Relaxed structures from a DFT study of the In vacancy at the perfect screw dislocation in InP (F-43m)

They can include metastable forms and reference structures, such as a clean host or a free molecule. Learned potentials proposed many of the starting structures, and made any amorphous part.

The defect in the dipole's cell (In287P288, charge +1, net moment 1.2 μB), relaxed in r2SCAN:
575
Lattice="22.1075 -20.4519 2.0873 21.4886 20.4519 -2.0897 0 0 16.707" pbc="T T T"
In 31.323 10.649 -1.033
P 14.397 9.721 -0.788
P 28.899 9.851 -0.81
In 14.391 7.165 -0.696
P 26.497 6.437 -0.607
P 21.65 9.806 -0.573
In 16.803 10.593 -0.634
In 24.06 10.677 -0.621
P 16.798 13.15 -0.602
In 26.462 14.107 -0.649
P 19.255 6.377 -0.538
In 21.662 7.249 -0.521
P 24.05 13.237 -0.549
In 19.203 14.023 -0.515
In 19.288 3.825 -0.37
P 19.175 16.577 -0.35
In 21.575 17.46 -0.332
In 17.112 0.408 -0.029
In 42.343 0.416 0.031
In 24.256 0.464 0.028
P 21.482 20.006 -0.028
P 14.779 -0.529 0.056
In 6.016 0.496 0.104
In 21.898 -2.971 0.301
P 26.769 -3.784 0.436
In 14.703 -3.071 0.419
P 5.913 3.035 0.417
In 37.394 3.754 0.433
In 29.198 -2.949 0.557
P 34.985 2.85 0.608
P 12.351 -4.042 0.739
In 8.323 3.846 0.682
In 12.287 -6.56 0.817
P 8.327 6.414 0.79
P 31.622 -7.218 0.878
In 32.56 7.231 0.91
P 10.746 9.775 1.029
P 32.553 9.794 1.015
In 10.745 7.209 1.14
P 9.838 -7.243 1.176
P 30.132 6.47 1.221
In 34.006 -6.339 1.252
In 13.167 10.594 1.254
In 27.696 10.697 1.314
P 33.926 -3.735 1.38
P 13.234 2.89 1.387
In 30.175 3.933 1.418
P 15.617 6.338 1.427
P 27.696 13.262 1.404
P 11.155 -0.61 1.525
In 18.026 7.204 1.534
In 25.287 7.283 1.491
P 18.018 9.762 1.468
P 25.28 9.842 1.456
In 20.427 10.632 1.517
In 15.571 14.012 1.467
P 4.943 -3.784 1.635
In 36.377 -3.011 1.644
In 7.341 -2.876 1.557
P 27.764 3.045 1.648
In 15.631 3.779 1.592
P 22.879 6.409 1.574
P 20.414 13.19 1.571
In 22.821 14.062 1.559
P 20.506 2.968 1.748
In 22.907 3.854 1.741
P 22.787 16.616 1.736
P 36.149 -0.471 2.02
In 13.465 0.383 2.013
P 18.221 -0.462 2.125
P 25.532 -0.375 2.137
In 20.615 0.425 2.084
In 38.614 0.384 2.108
In 2.373 0.453 2.078
P 7.236 -0.354 2.17
In 27.971 0.534 2.184
P 20.794 -17.487 2.402
In 23.196 -16.602 2.411
P 23.133 -3.816 2.409
In 18.29 -3.012 2.397
P 15.891 -3.889 2.532
In 25.538 -2.924 2.484
P 38.621 2.925 2.494
In 4.712 3.874 2.522
P 23.175 -14.047 2.567
In 18.323 -13.257 2.602
In 25.582 -13.179 2.649
In 20.735 -9.818 2.62
P 20.737 -7.256 2.567
In 23.145 -6.376 2.582
P 15.913 -14.134 2.7
P 18.327 -10.695 2.669
P 25.584 -10.617 2.681
P 27.998 -7.185 2.738
In 15.896 -6.445 2.669
In 11.039 -3.017 2.699
In 27.992 -9.745 2.826
P 30.429 -3.768 2.757
P 9.553 3.125 2.844
In 33.627 3.73 2.822
In 13.487 -9.854 2.881
P 13.491 -7.299 2.92
In 30.417 -6.338 2.929
P 33.769 6.311 2.934
In 9.484 0.589 3.09
In 31.331 10.664 3.144
P 31.354 2.654 3.214
P 35.275 -7.298 3.3
In 8.627 -6.331 3.31
P 11.983 6.346 3.279
In 11.989 3.774 3.4
In 28.929 7.268 3.363
P 14.379 9.764 3.387
P 28.912 9.833 3.374
P 8.662 -3.756 3.511
In 14.392 7.199 3.481
In 16.794 10.609 3.539
In 26.458 14.095 3.522
In 32.752 -2.908 3.591
P 19.244 6.358 3.639
P 26.506 6.437 3.567
P 21.645 9.795 3.604
In 24.054 10.667 3.557
P 16.783 13.169 3.567
P 24.047 13.226 3.626
P 37.655 -3.884 3.69
P 16.859 2.92 3.728
In 26.528 3.88 3.73
In 21.652 7.237 3.655
In 19.192 14.034 3.662
In 3.7 -2.952 3.769
In 40.057 -3.017 3.829
P 24.126 3.002 3.841
In 19.267 3.801 3.807
P 19.158 16.591 3.823
In 21.561 17.471 3.847
P 39.967 -0.468 4.103
P 3.531 -0.417 4.156
P 21.85 -0.437 4.174
In 16.908 0.383 4.15
In 42.363 0.418 4.154
In 5.904 0.455 4.244
In 24.238 0.456 4.161
P 21.452 20.018 4.15
P 14.468 -0.485 4.257
P 29.301 -0.348 4.254
In 35.004 0.411 4.253
P 24.418 -17.453 4.48
In 19.547 -16.654 4.508
P 19.509 -3.869 4.492
In 21.908 -2.985 4.475
P 26.747 -3.79 4.614
In 14.636 -3.032 4.593
P 5.94 3.018 4.595
In 37.387 3.776 4.627
P 19.541 -14.095 4.676
P 26.797 -14.023 4.743
In 21.949 -13.216 4.66
P 21.95 -10.654 4.71
P 17.117 -7.303 4.741
P 24.359 -7.22 4.689
In 19.52 -6.426 4.652
In 29.14 -2.867 4.737
In 14.692 -13.299 4.827
In 17.111 -9.862 4.771
In 24.36 -9.782 4.755
In 26.77 -6.35 4.796
P 32.621 -0.504 4.834
P 34.977 2.927 4.82
In 29.206 -13.174 4.933
P 14.708 -10.739 4.922
P 29.205 -10.618 4.929
P 12.195 -3.776 4.889
In 8.323 3.962 4.905
In 12.23 -6.371 4.987
P 8.313 6.495 4.981
P 31.629 -7.255 5.055
In 32.529 7.191 5.06
In 31.627 -9.813 5.165
P 10.749 9.788 5.21
P 32.541 9.761 5.185
In 30.222 3.668 5.313
In 10.753 7.225 5.316
P 9.832 -7.218 5.357
In 34.071 -6.542 5.395
P 30.146 6.293 5.374
P 34.123 -4.019 5.475
In 13.169 10.599 5.468
In 27.686 10.69 5.479
P 13.216 2.827 5.597
P 15.608 6.316 5.596
P 18.013 9.758 5.636
P 25.274 9.831 5.632
P 27.677 13.249 5.582
In 7.363 -2.923 5.709
P 22.874 6.404 5.748
In 18.017 7.196 5.707
In 25.283 7.27 5.659
In 20.423 10.632 5.69
P 20.416 13.193 5.74
In 15.573 13.998 5.659
In 22.825 14.069 5.73
P 4.949 -3.801 5.806
In 36.472 -3.056 5.805
P 27.763 3.005 5.797
In 15.616 3.75 5.777
P 20.504 2.965 5.92
In 22.905 3.848 5.909
P 22.798 16.627 5.902
In 9.46 0.551 6.045
P 36.482 -0.512 6.122
P 18.217 -0.476 6.219
In 20.605 0.418 6.213
In 38.833 0.402 6.24
In 27.847 0.459 6.161
P 7.118 -0.416 6.297
P 25.435 -0.407 6.277
In 2.359 0.454 6.286
In 13.36 0.344 6.443
P 20.788 -17.49 6.566
In 23.19 -16.61 6.578
P 23.116 -3.83 6.596
In 18.273 -3.023 6.552
P 23.173 -14.054 6.739
P 15.876 -3.909 6.662
In 25.518 -2.944 6.66
P 38.66 2.929 6.657
In 4.707 3.873 6.672
In 18.321 -13.251 6.781
In 25.581 -13.183 6.826
In 20.733 -9.82 6.8
P 20.73 -7.261 6.751
In 15.887 -6.465 6.826
In 23.138 -6.387 6.762
P 15.914 -14.118 6.896
P 18.325 -10.691 6.853
P 25.575 -10.625 6.855
P 27.982 -7.219 6.911
P 30.404 -3.831 6.89
In 13.472 -9.874 7.013
In 27.989 -9.776 6.998
P 13.475 -7.313 7.014
P 32.94 -0.675 7.027
P 9.542 2.986 6.973
In 33.716 3.778 7.011
In 30.397 -6.383 7.096
In 11.042 -3.127 7.13
P 33.756 6.347 7.118
In 31.317 10.635 7.311
P 35.268 -7.295 7.549
In 8.604 -6.354 7.499
In 32.83 -3.181 7.481
P 31.323 2.952 7.537
P 11.969 6.337 7.452
In 28.922 7.236 7.455
P 28.903 9.803 7.521
P 11.154 -0.611 7.616
In 11.941 3.772 7.552
P 14.395 9.722 7.561
P 8.611 -3.794 7.724
P 26.505 6.413 7.731
In 14.391 7.165 7.656
In 16.801 10.593 7.718
In 24.056 10.677 7.729
P 16.796 13.152 7.746
In 26.458 14.109 7.699
P 19.252 6.376 7.814
In 21.659 7.248 7.829
P 21.646 9.807 7.78
P 24.046 13.238 7.804
In 19.201 14.026 7.838
P 37.663 -3.898 7.904
In 3.713 -2.937 7.936
P 16.889 2.934 7.91
In 26.541 3.854 7.881
In 40.06 -3.02 8.022
P 24.127 3 8.011
In 19.285 3.823 7.98
P 19.177 16.581 8
In 21.577 17.464 8.02
In 35.144 0.35 8.143
P 39.969 -0.474 8.334
P 3.613 -0.397 8.332
P 21.792 -0.433 8.35
In 17.111 0.405 8.318
In 24.19 0.455 8.32
P 21.48 20.011 8.315
P 14.778 -0.533 8.407
P 28.922 -0.43 8.35
In 42.357 0.419 8.359
In 6.016 0.496 8.457
In 31.264 0.547 8.537
In 21.88 -2.982 8.648
P 24.41 -17.449 8.654
In 19.571 -16.637 8.683
P 19.479 -3.863 8.665
P 19.552 -14.084 8.849
In 21.959 -13.213 8.834
In 19.505 -6.421 8.828
P 26.752 -3.808 8.788
In 14.7 -3.075 8.77
P 5.913 3.036 8.77
In 37.4 3.753 8.786
P 26.8 -14.021 8.92
P 21.954 -10.656 8.886
In 17.099 -9.851 8.949
In 24.362 -9.787 8.934
P 17.097 -7.29 8.92
P 24.357 -7.229 8.867
In 29.166 -2.934 8.898
In 14.682 -13.261 9.007
In 26.766 -6.362 8.969
P 35 2.835 8.965
In 8.324 3.845 9.037
In 29.203 -13.153 9.143
P 14.683 -10.696 9.1
P 29.21 -10.598 9.12
P 12.348 -4.048 9.091
P 8.326 6.412 9.145
P 31.631 -7.231 9.236
In 12.283 -6.567 9.168
In 32.552 7.237 9.25
In 31.638 -9.798 9.351
P 10.748 9.77 9.386
P 32.549 9.798 9.37
P 9.835 -7.255 9.526
In 10.745 7.205 9.496
In 34.034 -6.399 9.6
In 30.132 3.953 9.603
P 30.118 6.488 9.565
In 13.173 10.577 9.615
In 27.698 10.69 9.635
P 34.01 -3.812 9.7
P 13.235 2.889 9.742
P 27.696 13.257 9.745
P 15.617 6.339 9.782
In 25.29 7.275 9.82
P 18.015 9.763 9.823
P 25.282 9.836 9.8
In 15.579 13.998 9.827
In 7.339 -2.877 9.911
P 11.157 -0.611 9.88
In 15.632 3.779 9.947
P 22.88 6.406 9.921
In 18.026 7.204 9.888
In 20.424 10.634 9.871
P 20.409 13.193 9.927
In 22.817 14.065 9.913
P 4.938 -3.783 9.989
In 36.442 -3.037 9.985
P 27.752 3.016 9.984
P 20.505 2.967 10.099
In 22.906 3.85 10.082
P 22.781 16.62 10.094
P 36.282 -0.489 10.302
In 13.469 0.381 10.366
In 20.603 0.424 10.433
In 38.711 0.39 10.422
In 2.373 0.455 10.429
In 27.738 0.463 10.4
P 18.212 -0.464 10.478
P 7.233 -0.355 10.525
P 25.363 -0.414 10.459
P 20.799 -17.485 10.744
In 23.2 -16.6 10.759
P 23.105 -3.835 10.76
In 18.285 -3.015 10.75
In 25.505 -2.954 10.821
P 38.655 2.928 10.834
P 23.176 -14.045 10.918
P 20.726 -7.265 10.92
In 23.131 -6.391 10.933
P 15.886 -3.89 10.885
In 4.712 3.876 10.875
In 18.322 -13.26 10.954
In 25.584 -13.178 11.002
P 18.323 -10.699 11.021
P 25.585 -10.616 11.033
In 20.731 -9.825 10.972
In 15.892 -6.446 11.022
P 15.912 -14.135 11.054
P 28.002 -7.184 11.09
P 30.46 -3.763 11.09
In 11.039 -3.019 11.051
In 33.785 3.79 11.146
In 13.484 -9.853 11.232
In 27.994 -9.744 11.179
P 9.553 3.123 11.198
P 13.488 -7.298 11.273
In 30.422 -6.338 11.279
P 33.785 6.355 11.285
In 9.482 0.586 11.443
In 31.312 0.598 11.45
In 31.332 10.68 11.493
P 11.984 6.344 11.635
P 35.285 -7.319 11.67
In 8.626 -6.332 11.657
P 31.351 3.137 11.688
In 28.898 7.319 11.679
P 28.906 9.871 11.715
In 11.989 3.772 11.754
In 14.393 7.197 11.84
P 14.379 9.761 11.753
P 8.662 -3.757 11.862
In 32.847 -3.053 11.866
P 26.499 6.446 11.912
In 16.795 10.607 11.898
In 24.059 10.665 11.903
P 16.781 13.168 11.934
In 26.461 14.091 11.868
In 26.518 3.891 12.044
P 19.248 6.358 11.992
In 21.656 7.235 12.005
P 21.648 9.794 11.955
P 24.049 13.224 11.976
In 19.19 14.035 12.022
P 37.675 -3.897 12.055
In 3.696 -2.951 12.124
P 16.864 2.921 12.084
In 40.074 -3.017 12.189
P 24.123 3.009 12.192
In 19.273 3.801 12.163
P 19.151 16.593 12.194
In 21.555 17.473 12.209
P 39.993 -0.466 12.46
P 3.523 -0.415 12.513
P 21.82 -0.44 12.538
P 29.089 -0.33 12.497
In 16.916 0.385 12.51
In 35.313 0.393 12.533
In 42.385 0.421 12.511
In 24.191 0.466 12.52
P 21.443 20.019 12.522
P 14.474 -0.482 12.614
In 5.898 0.455 12.599
P 24.418 -17.45 12.831
P 19.504 -3.869 12.847
In 21.902 -2.988 12.831
In 19.573 -16.645 12.856
In 14.639 -3.028 12.948
P 5.937 3.018 12.949
P 19.551 -14.087 13.027
In 21.958 -13.209 13.012
P 24.361 -7.216 13.04
In 19.521 -6.424 13.006
P 26.751 -3.781 12.954
In 29.147 -2.868 13.04
P 33.012 -0.629 12.962
In 37.452 3.792 12.974
P 26.797 -14.021 13.096
P 21.954 -10.65 13.063
In 17.119 -9.852 13.124
In 24.364 -9.777 13.108
P 17.118 -7.296 13.095
In 26.771 -6.343 13.143
P 35.056 2.898 13.139
In 14.714 -13.273 13.177
P 12.197 -3.77 13.242
In 29.206 -13.172 13.287
P 14.715 -10.72 13.276
P 29.205 -10.616 13.284
In 12.232 -6.363 13.338
In 8.322 3.962 13.258
P 8.313 6.495 13.335
P 31.632 -7.254 13.409
In 32.557 7.236 13.417
In 31.626 -9.814 13.52
P 32.551 9.798 13.538
P 10.748 9.789 13.565
P 9.833 -7.206 13.709
P 30.12 6.492 13.746
In 10.752 7.226 13.67
In 34.08 -6.571 13.769
In 30.097 3.953 13.783
In 13.166 10.601 13.834
In 27.684 10.702 13.835
P 34.138 -4.05 13.85
P 27.678 13.258 13.935
P 13.217 2.828 13.952
P 15.611 6.315 13.952
In 25.283 7.276 14.013
P 18.017 9.756 13.992
P 25.275 9.834 13.984
In 20.428 10.631 14.043
In 15.568 13.998 14.026
In 7.363 -2.923 14.06
In 15.618 3.75 14.132
P 22.877 6.406 14.103
In 18.02 7.195 14.061
P 20.42 13.191 14.095
In 22.829 14.066 14.083
P 4.95 -3.804 14.156
In 36.491 -3.08 14.169
P 27.725 3.059 14.159
P 20.511 2.967 14.278
In 22.911 3.852 14.269
P 22.8 16.624 14.258
In 9.459 0.55 14.398
P 36.562 -0.532 14.525
In 27.771 0.521 14.509
P 18.228 -0.471 14.584
P 7.116 -0.416 14.65
P 25.413 -0.402 14.635
In 20.619 0.423 14.594
In 38.898 0.404 14.621
In 2.354 0.453 14.648
In 13.362 0.346 14.798
P 20.799 -17.486 14.921
In 23.199 -16.605 14.933
P 23.125 -3.822 14.949
In 18.279 -3.017 14.911
P 15.881 -3.9 15.018
In 25.531 -2.947 15.01
P 38.682 2.932 15.019
In 4.707 3.874 15.027
P 23.179 -14.048 15.093
In 18.339 -13.24 15.134
P 20.737 -7.253 15.104
In 23.144 -6.38 15.115
P 15.932 -14.105 15.245
In 25.586 -13.176 15.18
P 18.334 -10.681 15.206
P 25.58 -10.618 15.209
In 20.742 -9.812 15.153
In 15.895 -6.455 15.182
P 30.4 -3.804 15.221
P 33.005 -0.638 15.2
P 27.984 -7.204 15.261
P 9.541 2.986 15.326
In 33.814 3.802 15.304
In 13.484 -9.852 15.368
In 27.992 -9.765 15.351
P 13.481 -7.295 15.369
In 30.399 -6.369 15.441
In 11.044 -3.124 15.484
P 33.774 6.364 15.462
In 32.819 -3.154 15.811
P 11.969 6.338 15.805
P 35.26 -7.291 15.933
In 8.606 -6.348 15.853
P 31.35 3.177 15.857
In 11.94 3.772 15.905
In 28.898 7.299 15.875
P 11.154 -0.609 15.969
In 31.038 0.72 15.972
P 8.613 -3.789 16.077
P 37.641 -3.898 16.292
In 3.716 -2.941 16.29
P 16.892 2.935 16.264
In 26.528 3.885 16.271
In 40.041 -3.018 16.392
P 24.13 3.003 16.378
In 35.186 0.393 16.49
P 39.951 -0.475 16.745
P 3.614 -0.4 16.688
P 21.842 -0.42 16.725
P 28.955 -0.403 16.71
P 24.409 -17.448 17.012
In 19.588 -16.629 17.041
P 19.495 -3.853 17.021
P 19.561 -14.077 17.205
In 21.966 -13.205 17.189
P 21.961 -10.647 17.241
P 24.367 -7.216 17.22
In 19.515 -6.412 17.184
P 26.8 -14.019 17.275
In 17.11 -9.842 17.303
In 24.368 -9.776 17.288
P 17.106 -7.281 17.275
In 26.776 -6.346 17.324
In 14.702 -13.245 17.358
In 29.204 -13.149 17.496
P 14.693 -10.682 17.452
P 29.21 -10.593 17.472
In 31.637 -9.788 17.701
